Relaxed crystal structures

Na4USe5 (I4/m), relaxed in r2SCAN:
{"group": "I4/m", "cell": {"a": 9.362, "c": 5.76}, "sites": [["Na", "8h", 0.1988, 0.4007, 0], ["U", "2a", 0, 0, 0], ["Se", "2b", 0, 0, 0.5], ["Se", "8h", 0.0852, 0.7295, 0]]}

FeTh5Se4 (C2/m), relaxed in r2SCAN:
{"group": "C2/m", "cell": {"a": 13.259, "b": 5.958, "c": 9.227, "beta": 133.71}, "sites": [["Fe", "2a", 0, 0, 0], ["Th", "2b", 0, 0.5, 0], ["Th", "4i", 0.0848, 0, 0.3412], ["Th", "4i", 0.2837, 0, 0.1777], ["Se", "4i", 0.1902, 0, 0.768], ["Se", "4i", 0.3989, 0, 0.5926]]}

FeTh5Se4 (C2/m), no spin, relaxed in r2SCAN:
{"group": "C2/m", "cell": {"a": 13.259, "b": 5.959, "c": 9.226, "beta": 133.75}, "sites": [["Fe", "2a", 0, 0, 0], ["Th", "2b", 0, 0.5, 0], ["Th", "4i", 0.0851, 0, 0.3414], ["Th", "4i", 0.2838, 0, 0.1781], ["Se", "4i", 0.1901, 0, 0.7682], ["Se", "4i", 0.3993, 0, 0.593]]}

CaEu4O5 (I4/m), relaxed in r2SCAN:
{"group": "I4/m", "cell": {"a": 7.91, "c": 5.01}, "sites": [["Ca", "2a", 0, 0, 0], ["Eu", "8h", 0.2003, 0.4005, 0], ["O", "2b", 0, 0, 0.5], ["O", "8h", 0.0982, 0.7086, 0]]}

SrEu4O5 (I4/m), relaxed in r2SCAN:
{"group": "I4/m", "cell": {"a": 8.022, "c": 5.073}, "sites": [["Sr", "2a", 0, 0, 0], ["Eu", "8h", 0.1994, 0.4001, 0], ["O", "2b", 0, 0, 0.5], ["O", "8h", 0.1016, 0.6965, 0]]}

Na4US5 (I4/m), relaxed in r2SCAN:
{"group": "I4/m", "cell": {"a": 8.969, "c": 5.518}, "sites": [["Na", "8h", 0.1988, 0.4006, 0], ["U", "2a", 0, 0, 0], ["S", "2b", 0, 0, 0.5], ["S", "8h", 0.0836, 0.7326, 0]]}

Na4NpSe5 (I4/m), relaxed in r2SCAN:
{"group": "I4/m", "cell": {"a": 9.373, "c": 5.766}, "sites": [["Na", "8h", 0.2002, 0.3985, 0], ["Np", "2a", 0, 0, 0], ["Se", "2b", 0, 0, 0.5], ["Se", "8h", 0.0846, 0.7286, 0]]}

Pu5AsS4 (I4/m), relaxed in r2SCAN:
{"group": "I4/m", "cell": {"a": 9.062, "c": 5.736}, "sites": [["Pu", "2a", 0, 0, 0], ["Pu", "8h", 0.1959, 0.3982, 0], ["As", "2b", 0, 0, 0.5], ["S", "8h", 0.1016, 0.7001, 0]]}

CoTh5Se4 (I4/m), relaxed in r2SCAN:
{"group": "I4/m", "cell": {"a": 9.394, "c": 5.941}, "sites": [["Co", "2a", 0, 0, 0], ["Th", "2b", 0, 0, 0.5], ["Th", "8h", 0.098, 0.2735, 0], ["Se", "8h", 0.1913, 0.5892, 0]]}
